Relaxed crystal structures

SnS (Fm-3m), relaxed in vdW-DF3-opt2:
{"group": "Fm-3m", "cell": {"a": 5.811}, "sites": [["Sn", "4a", 0, 0, 0], ["S", "4b", 0.5, 0.5, 0.5]]}

PtSnS (R3), relaxed in vdW-DF3-opt2:
{"group": "R3", "cell": {"a": 8.724, "c": 10.664}, "sites": [["Pt", "3a", 0, 0, 0], ["Pt", "9b", 0.172, 0.323, 0.3202], ["S", "3a", 0, 0, 0.367], ["Sn", "3a", 0, 0, 0.6048], ["Sn", "9b", 0.913, 0.3253, 0.1949], ["S", "9b", 0.0881, 0.673, 0.7825]]}

CaSnS2 (P4/mmm), relaxed in vdW-DF3-opt2:
{"group": "P4/mmm", "cell": {"a": 4.061, "c": 5.742}, "sites": [["Sn", "1a", 0, 0, 0], ["Ca", "1d", 0.5, 0.5, 0.5], ["S", "1c", 0.5, 0.5, 0], ["S", "1b", 0, 0, 0.5]]}

CaSnS2 (R-3m), relaxed in vdW-DF3-opt2:
{"group": "R-3m", "cell": {"a": 4.051, "c": 20.176}, "sites": [["Ca", "3a", 0, 0, 0], ["Sn", "3b", 0, 0, 0.5], ["S", "6c", 0, 0, 0.2542]]}

CaSnS2 (I41/amd), relaxed in vdW-DF3-opt2:
{"group": "I4_1/amd", "origin": 1, "cell": {"a": 5.732, "c": 11.53}, "sites": [["Ca", "4a", 0, 0, 0], ["Sn", "4b", 0, 0, 0.5], ["S", "8e", 0, 0, 0.2446]]}

CaSnS2 (P4/nmm), relaxed in vdW-DF3-opt2:
{"group": "P4/nmm", "origin": 2, "cell": {"a": 4.056, "c": 11.53}, "sites": [["Sn", "2c", 0.25, 0.25, 0.1294], ["Ca", "2c", 0.25, 0.25, 0.6239], ["S", "2c", 0.25, 0.25, 0.378], ["S", "2c", 0.25, 0.25, 0.866]]}

SrSnS2 (Pm), relaxed in vdW-DF3-opt2:
{"group": "Pm", "cell": {"a": 4.219, "b": 4.171, "c": 5.951, "beta": 90.87}, "sites": [["Sn", "1a", 0.05, 0, 0.025], ["Sr", "1b", 0.5378, 0.5, 0.5104], ["S", "1b", 0.4873, 0.5, 0.0124], ["S", "1a", 0.0394, 0, 0.479]]}

SrSnSeS (P4mm), relaxed in r2SCAN+rVV10:
{"group": "P4mm", "cell": {"a": 4.251, "c": 6.15}, "sites": [["Sn", "1a", 0, 0, 0.03], ["Sr", "1b", 0.5, 0.5, 0.5012], ["Se", "1b", 0.5, 0.5, 0.0051], ["S", "1a", 0, 0, 0.4588]]}

SrSnSeS (Pmm2), relaxed in r2SCAN+rVV10:
{"group": "Pmm2", "cell": {"a": 4.232, "b": 6, "c": 4.419}, "sites": [["Sn", "1a", 0, 0, 0], ["S", "1c", 0.5, 0, 0.3876], ["Se", "1b", 0, 0.5, 0.9686], ["Sr", "1d", 0.5, 0.5, 0.4644]]}

SrSnSeS (I-4m2), relaxed in vdW-DF3-opt2:
{"group": "I-4m2", "cell": {"a": 6.015, "c": 12.11}, "sites": [["Sr", "2a", 0, 0, 0], ["Sr", "2c", 0, 0.5, 0.25], ["Sn", "2b", 0, 0, 0.5], ["Sn", "2d", 0, 0.5, 0.75], ["S", "4e", 0, 0, 0.2506], ["Se", "4f", 0, 0.5, 0.5021]]}

NaLaSn2S4 (I-4m2), relaxed in r2SCAN+rVV10:
{"group": "I-4m2", "cell": {"a": 5.815, "c": 11.579}, "sites": [["Na", "2a", 0, 0, 0], ["La", "2c", 0, 0.5, 0.25], ["Sn", "2b", 0, 0, 0.5], ["Sn", "2d", 0, 0.5, 0.75], ["S", "4e", 0, 0, 0.2492], ["S", "4f", 0, 0.5, 0.4964]]}
